Relaxed structures from a DFT study of the gas-phase oxidative addition Ni(CO)3 + NH3 → NiH(NH2)(CO)3

They can include metastable forms and fragments. Learned potentials proposed many of the starting structures.

A free molecule (3 C, 3 H, 1 N, 1 Ni and 3 O atoms, singlet), relaxed in ωB97X-D3(BJ):
11
pbc="F F F"
Ni -0.288 -0.232 -0.143
C -1.487 -0.043 1.272
O -2.2 0.074 2.143
C 0.692 -1.817 -0.173
O 1.303 -2.769 -0.175
C -0.295 0.913 -1.567
O -0.258 1.652 -2.427
H -1.353 -0.954 -0.853
N 1.118 0.714 0.797
H 0.834 1.682 0.932
H 1.934 0.781 0.193

The reactants' complex (3 C, 3 H, 1 N, 1 Ni and 3 O atoms, singlet), relaxed in ωB97X-D3(BJ):
11
pbc="F F F"
Ni 0 0.465 -0.122
C 0.809 0.58 -1.738
O 1.309 0.72 -2.756
C 0.923 1.343 1.164
O 1.494 1.956 1.942
C -1.732 0.987 -0.191
O -2.804 1.379 -0.252
N 0 -1.592 0.418
H 0.945 -1.955 0.481
H -0.499 -2.15 -0.265
H -0.445 -1.735 1.318
